Relaxed structures from a DFT study of the asymmetric 65° grain boundary (5 -2 11)/(-6 -1 9) in D022 Al3Ti

They can include metastable forms and reference structures, such as a clean host or a free molecule. Learned potentials proposed many of the starting structures, and made any amorphous part.

A form of the boundary (177 Al and 59 Ti atoms), relaxed in r2SCAN:
236
Lattice="7.4091 0 -0.0027 1.9743 16.111 0.0015 2.4408 5.3623 31.5602" pbc="T T T"
Ti 3.705 0 0
Al 3.948 13.817 0.092
Al 2.222 11.534 0.218
Al 7.898 9.248 0.368
Ti 6.173 6.966 0.541
Al 4.434 4.687 0.694
Al 2.716 2.401 0.817
Al 2.96 16.22 0.912
Ti 8.643 13.926 1.01
Al 6.926 11.638 1.145
Al 5.189 9.351 1.296
Al 3.467 7.067 1.481
Ti 1.724 4.788 1.625
Al 7.404 2.51 1.748
Al 7.659 16.341 1.821
Al 5.927 14.038 1.916
Ti 4.204 11.747 2.046
Al 2.464 9.455 2.199
Al 8.16 7.166 2.398
Al 6.401 4.896 2.54
Ti 4.681 2.627 2.665
Al 4.936 16.447 2.737
Al 3.219 14.148 2.825
Al 8.921 11.851 2.981
Ti 7.173 9.55 3.123
Al 5.436 7.284 3.349
Al 3.671 5.008 3.48
Al 1.959 2.725 3.583
Al 7.91 14.242 3.71
Ti 9.623 16.557 3.66
Al 6.209 11.949 3.873
Al 4.44 9.67 4.015
Ti 2.753 7.396 4.336
Al 0.922 5.095 4.392
Al 6.646 2.827 4.557
Ti 5.22 14.343 4.613
Al 6.912 16.664 4.564
Al 3.511 12.067 4.83
Al 1.727 9.778 4.94
Al 7.446 7.481 5.15
Ti 5.586 5.182 5.315
Al 3.906 2.939 5.491
Al 2.503 14.46 5.484
Al 4.218 16.793 5.46
Al 6.398 9.909 5.765
Ti 8.253 12.162 5.798
Al 2.778 5.288 6.234
Al 4.942 7.611 6.423
Al 7.219 14.565 6.373
Al 8.91 16.857 6.409
Ti 1.164 3.037 6.572
Al 5.555 12.256 6.616
Ti 3.659 9.952 6.693
Al 7.388 5.502 7.195
Al 4.523 14.663 7.187
Ti 6.202 16.93 7.316
Al 5.844 3.157 7.382
Al 2.365 7.694 7.406
Al 8.385 10.08 7.591
Al 3.124 12.314 7.888
Al 4.553 5.529 8.099
Ti 9.231 14.639 8.087
Al 3.598 16.958 8.191
Al 5.604 10.148 8.433
Al 3.205 3.194 8.666
Al 7.267 7.824 8.713
Al 8.008 12.398 8.857
Ti 1.809 5.529 9.026
Al 6.638 14.838 8.98
Ti 8.506 17.101 9.157
Al 2.836 10.101 9.392
Ti 4.526 7.863 9.551
Al 7.958 3.246 9.744
Al 3.89 14.736 9.745
Al 6.396 5.611 9.989
Al 5.526 12.493 9.98
Al 6.092 17.264 10.2
Ti 7.456 10.165 10.32
Al 1.817 7.896 10.549
Al 8.63 14.778 10.672
Ti 2.86 12.521 10.848
Al 3.632 5.608 10.862
Al 3.674 17.098 10.981
Al 4.733 10.247 11.221
Al 5.292 3.354 11.276
Al 6.489 7.969 11.493
Ti 5.84 14.841 11.571
Al 8.272 5.676 11.814
Al 7.585 12.596 11.78
Ti 8.667 17.209 11.949
Ti 2.51 3.412 12.09
Al 1.996 10.334 12.112
Al 3.75 8.051 12.417
Al 3.15 14.942 12.452
Ti 5.506 5.786 12.742
Al 4.88 12.671 12.729
Al 6.04 17.296 12.872
Al 6.673 10.433 13.043
Al 7.183 3.556 13.191
Ti 8.438 8.166 13.348
Al 7.836 15.044 13.315
Al 9.563 12.788 13.633
Al 2.764 5.881 13.676
Al 3.365 17.453 13.723
Ti 3.939 10.525 13.954
Al 4.451 3.626 14.095
Al 5.113 15.161 14.222
Al 5.708 8.256 14.26
Al 7.442 5.993 14.608
Ti 6.86 12.898 14.559
Al 8.088 17.526 14.674
Al 8.633 10.633 14.871
Al 1.739 3.748 15.063
Ti 9.811 15.273 15.128
Al 2.982 8.36 15.179
Al 4.715 6.094 15.522
Al 4.137 13.006 15.466
Ti 5.37 17.62 15.579
Al 5.906 10.739 15.78
Ti 6.443 3.857 15.982
Al 7.097 15.384 16.039
Al 7.676 8.472 16.095
Ti 2.001 6.205 16.432
Al 8.83 13.118 16.381
Al 10.074 17.73 16.497
Al 3.179 10.844 16.69
Al 3.725 3.952 16.886
Ti 4.952 8.58 17.001
Al 4.37 15.485 16.953
Al 6.7 6.317 17.338
Al 6.104 13.221 17.3
Al 7.361 17.852 17.465
Ti 7.873 10.953 17.606
Al 8.447 4.025 17.837
Al 2.25 8.69 17.928
Al 9.048 15.597 17.885
Al 3.977 6.434 18.246
Ti 3.375 13.312 18.212
Al 4.629 17.922 18.369
Al 5.139 11.045 18.517
Al 5.772 4.182 18.689
Al 6.932 8.806 18.831
Ti 6.306 15.692 18.819
Al 8.663 6.536 19.109
Al 8.062 13.426 19.143
Al 9.817 11.143 19.449
Ti 9.302 18.066 19.471
Ti 3.145 4.268 19.611
Al 3.541 15.802 19.747
Al 4.228 8.882 19.78
Ti 5.972 6.637 19.989
Al 5.323 13.509 20.067
Al 7.079 11.231 20.339
Al 6.521 18.123 20.284
Al 8.138 4.38 20.579
Ti 8.953 8.957 20.713
Al 8.181 15.87 20.698
Al 3.183 6.7 20.888
Al 9.995 13.582 21.011
Ti 4.356 11.313 21.24
Al 5.72 4.214 21.36
Al 6.287 8.984 21.58
Al 5.417 15.866 21.571
Al 7.922 6.741 21.815
Al 3.855 18.232 21.816
Ti 7.286 13.615 22.009
Al 8.977 11.377 22.169
Ti 3.307 4.377 22.404
Ti 10.004 15.949 22.535
Al 5.174 6.64 22.58
Al 3.805 9.08 22.703
Al 4.545 13.654 22.848
Al 8.607 18.284 22.894
Al 6.208 11.33 23.127
Al 8.214 4.52 23.369
Ti 2.581 6.839 23.473
Al 7.26 15.949 23.461
Al 8.688 9.163 23.673
Al 3.427 11.398 23.969
Ti 5.61 4.548 24.244
Al 9.447 13.784 24.155
Al 5.968 18.32 24.179
Al 7.289 6.815 24.374
Al 4.424 15.976 24.365
Al 6.258 9.221 24.944
Ti 8.153 11.525 24.867
Ti 10.648 18.44 24.988
Al 6.871 13.867 25.138
Al 2.903 4.621 25.152
Al 4.594 6.912 25.187
Al 9.034 16.189 25.326
Ti 3.559 9.315 25.762
Al 5.415 11.569 25.796
Al 7.595 4.685 26.101
Al 9.309 7.018 26.076
Al 7.907 18.539 26.069
Ti 6.226 16.296 26.245
Al 4.366 13.996 26.411
Al 10.086 11.699 26.62
Al 8.302 9.411 26.73
Ti 6.593 7.135 26.948
Al 4.9 4.814 26.997
Al 5.167 18.651 27.004
Ti 9.059 14.082 27.225
Al 10.891 16.383 27.168
Al 7.372 11.808 27.545
Al 5.604 9.529 27.687
Ti 2.189 4.921 27.9
Al 3.902 7.235 27.851
Al 9.854 18.753 27.977
Al 8.141 16.47 28.081
Al 6.377 14.193 28.211
Ti 4.639 11.928 28.437
Al 2.892 9.626 28.58
Al 8.593 7.33 28.736
Al 6.877 5.031 28.823
Ti 7.131 18.851 28.895
Al 5.411 16.581 29.02
Al 3.653 14.312 29.162
Al 9.348 12.023 29.362
Ti 7.609 9.731 29.515
Al 5.886 7.44 29.645
Al 4.154 5.137 29.739
Al 4.409 18.968 29.813
Ti 10.088 16.69 29.935
Al 8.345 14.411 30.08
Al 6.624 12.127 30.265
Al 4.887 9.839 30.416
Al 8.852 5.258 30.648
Ti 3.169 7.551 30.55
Al 9.097 19.077 30.743
Al 7.379 16.791 30.867
Ti 5.639 14.512 31.019
Al 3.914 12.229 31.193
Al 9.59 9.944 31.342
Al 7.864 7.66 31.468

A form of the boundary (183 Al and 61 Ti atoms), relaxed in r2SCAN:
244
Lattice="7.4091 0 -0.0037 1.9743 16.111 0.0081 -2.0053 3.2408 32.6223" pbc="T T T"
Al 4.692 8.056 0
Al 2.965 5.764 0.199
Ti 1.231 3.484 0.342
Al 6.908 1.202 0.439
Al 7.167 15.032 0.482
Al 5.439 12.736 0.573
Ti 3.706 10.45 0.717
Al 1.971 8.159 0.9
Al 7.668 5.864 1.124
Al 5.91 3.594 1.262
Ti 4.189 1.318 1.364
Al 4.451 15.138 1.406
Al 2.727 12.842 1.484
Al 8.42 10.551 1.645
Ti 6.674 8.253 1.817
Al 4.937 5.987 2.063
Al 3.175 3.704 2.188
Al 1.466 1.418 2.27
Ti 1.743 15.248 2.324
Al 7.419 12.937 2.37
Al 5.705 10.648 2.551
Al 3.94 8.37 2.713
Al 0.434 3.795 3.103
Ti 2.262 6.093 3.058
Al 6.167 1.53 3.239
Al 6.433 15.356 3.227
Ti 4.72 13.044 3.273
Al 3.013 10.764 3.506
Al 1.224 8.476 3.629
Al 6.946 6.185 3.864
Ti 5.08 3.884 4.023
Al 3.751 15.501 4.146
Al 3.413 1.627 4.161
Al 2.001 13.138 4.166
Al 5.89 8.614 4.452
Ti 7.745 10.845 4.458
Al 2.276 3.983 4.947
Al 6.74 13.238 5.022
Al 8.469 15.547 5.02
Al 4.447 6.305 5.174
Ti 0.674 1.751 5.293
Al 5.06 10.964 5.321
Ti 3.147 8.659 5.387
Al 3.988 13.36 5.831
Al 6.876 4.211 5.899
Al 5.294 1.87 6.023
Ti 5.817 15.588 5.977
Al 1.863 6.39 6.126
Al 7.874 8.778 6.282
Al 2.583 11.047 6.55
Al 4.008 4.208 6.85
Ti 1.279 13.413 6.784
Al 3.322 15.67 6.93
Al 5.103 8.81 7.115
Al 6.761 6.506 7.439
Al 7.483 11.107 7.525
Al 6.02 13.377 7.589
Al 8.272 16.016 7.627
Al 2.682 1.885 7.712
Ti 1.262 4.223 7.763
Al 2.331 8.822 8.084
Ti 4.013 6.567 8.269
Al 3.374 13.456 8.421
Al 5.866 4.304 8.736
Al 4.991 11.138 8.655
Al 0.035 2 8.773
Ti 5.939 15.756 8.775
Ti 6.943 8.864 9.011
Al 1.311 6.624 9.262
Al 7.983 13.517 9.337
Ti 2.325 11.254 9.515
Al 3.1 4.351 9.601
Al 3.489 15.823 9.738
Al 4.216 8.942 9.924
Al 4.725 2.071 10.023
Al 5.973 6.685 10.217
Ti 5.315 13.499 10.241
Al 7.068 11.299 10.468
Ti 8.331 15.969 10.529
Al 0.343 4.444 10.564
Ti 2.015 2.158 10.826
Al 1.481 9.063 10.809
Al 3.232 6.777 11.15
Al 2.612 13.677 11.08
Al 4.361 11.369 11.411
Ti 4.981 4.521 11.487
Al 5.625 16.041 11.485
Al 6.156 9.149 11.748
Al 6.686 2.304 11.866
Al 7.347 13.805 11.966
Ti 0.513 6.903 12.074
Al 1.653 11.515 12.306
Al 2.249 4.629 12.426
Al 2.897 16.195 12.404
Ti 3.426 9.241 12.661
Al 3.944 2.381 12.817
Al 4.631 13.902 12.87
Al 5.186 6.987 12.994
Ti 6.368 11.627 13.222
Al 6.921 4.736 13.349
Al 7.628 16.27 13.309
Al 0.718 9.358 13.575
Al 1.228 2.494 13.776
Ti 1.93 14.002 13.769
Al 2.461 7.091 13.923
Al 3.654 11.727 14.132
Ti 4.912 16.364 14.222
Al 4.194 4.83 14.282
Al 5.405 9.465 14.486
Ti 5.915 2.6 14.695
Al 6.638 14.113 14.673
Al 7.149 7.199 14.834
Al 0.949 11.843 15.044
Al 2.197 16.468 15.15
Ti 1.466 4.944 15.2
Al 2.69 9.573 15.4
Al 3.193 2.696 15.616
Al 3.923 14.22 15.577
Ti 4.432 7.307 15.749
Al 5.644 11.956 15.951
Al 6.158 5.048 16.122
Al 6.887 16.572 16.068
Ti 7.385 9.685 16.306
Al 1.203 14.322 16.498
Al 0.474 2.798 16.552
Al 1.718 7.414 16.669
Ti 2.93 12.064 16.87
Al 3.439 5.15 17.043
Al 4.169 16.674 17.004
Al 4.672 9.797 17.22
Ti 5.895 14.426 17.419
Al 5.165 2.902 17.47
Al 6.413 7.527 17.575
Al 0.213 12.171 17.786
Al 0.723 5.257 17.946
Ti 1.447 16.77 17.924
Al 1.957 9.905 18.134
Al 3.168 14.54 18.337
Ti 2.45 3.006 18.397
Al 3.708 7.643 18.488
Al 4.901 12.28 18.697
Al 6.134 16.876 18.843
Ti 5.432 5.368 18.851
Al 6.644 10.012 19.044
Al -0.267 3.1 19.311
Al 0.44 14.634 19.27
Ti 0.994 7.744 19.397
Al 2.175 12.384 19.626
Al 2.73 5.468 19.75
Al 3.417 16.99 19.803
Ti 3.936 10.129 19.959
Al 4.465 3.175 20.215
Al 5.113 14.741 20.193
Al 5.708 7.856 20.313
Ti 6.849 12.467 20.546
Al 0.014 5.565 20.654
Al 0.675 17.066 20.753
Al 1.206 10.221 20.871
Al 1.737 3.329 21.134
Ti 2.381 14.849 21.132
Al 3.001 8.002 21.208
Al 4.749 5.693 21.54
Al 4.13 12.593 21.469
Al 5.881 10.307 21.811
Ti 5.347 17.213 21.793
Ti -0.969 3.402 22.09
Al 7.019 14.926 22.055
Al 0.293 8.071 22.151
Ti 2.047 5.871 22.378
Al 1.388 12.685 22.402
Al 2.637 17.3 22.596
Al 3.146 10.429 22.695
Al 3.872 3.547 22.881
Al 4.262 15.019 23.019
Ti 5.036 8.116 23.104
Al -0.621 5.854 23.282
Al 6.051 12.746 23.358
Ti 0.419 10.506 23.609
Ti 1.423 3.614 23.844
Al 7.326 17.37 23.847
Al 1.496 15.066 23.884
Al 2.37 8.232 23.964
Al 3.988 5.914 24.198
Ti 3.348 12.803 24.351
Al 5.031 10.548 24.535
Ti 6.1 15.147 24.856
Al 4.68 17.486 24.907
Al -0.91 3.354 24.993
Al 1.341 5.993 25.031
Al -0.121 8.263 25.095
Al 0.601 12.864 25.18
Al 2.258 10.56 25.504
Al 4.039 3.7 25.69
Ti 6.083 5.958 25.835
Al 3.353 15.162 25.77
Al 4.778 8.324 26.07
Al -0.512 10.592 26.337
Al 5.499 12.98 26.494
Ti 1.544 3.782 26.643
Al 2.068 17.5 26.597
Al 0.485 15.16 26.721
Al 3.373 6.01 26.789
Ti 4.215 10.711 27.232
Al 2.302 8.406 27.299
Ti 6.688 17.62 27.326
Al 2.915 13.065 27.446
Al -1.108 3.823 27.6
Al 0.621 6.132 27.598
Al 5.086 15.387 27.672
Ti -0.383 8.526 28.161
Al 1.471 10.756 28.167
Al 3.611 3.869 28.474
Al 5.361 6.232 28.453
Al 3.949 17.743 28.459
Ti 2.282 15.486 28.596
Al 0.416 13.185 28.756
Al 6.137 10.894 28.991
Al 4.349 8.606 29.114
Ti 2.641 6.327 29.346
Al 0.929 4.015 29.393
Al 1.195 17.84 29.381
Al 6.928 15.575 29.517
Ti 5.099 13.277 29.562
Al 3.422 11 29.907
Al 1.657 8.722 30.068
Al -0.057 6.433 30.249
Ti 5.619 4.122 30.296
Al 5.896 17.952 30.35
Al 4.186 15.666 30.431
Al 2.425 13.383 30.557
Ti 0.688 11.118 30.802
Al -1.058 8.819 30.974
Al 4.635 6.528 31.135
Al 2.911 4.233 31.213
Ti 3.173 18.052 31.256
Al 1.451 15.776 31.357
Al -0.307 13.506 31.495
Al 5.391 11.211 31.719
Ti 3.656 8.921 31.902
Al 1.923 6.634 32.046
Al 0.194 4.339 32.137
Al 0.453 18.168 32.18
Ti 6.13 15.887 32.277
Al 4.396 13.606 32.421
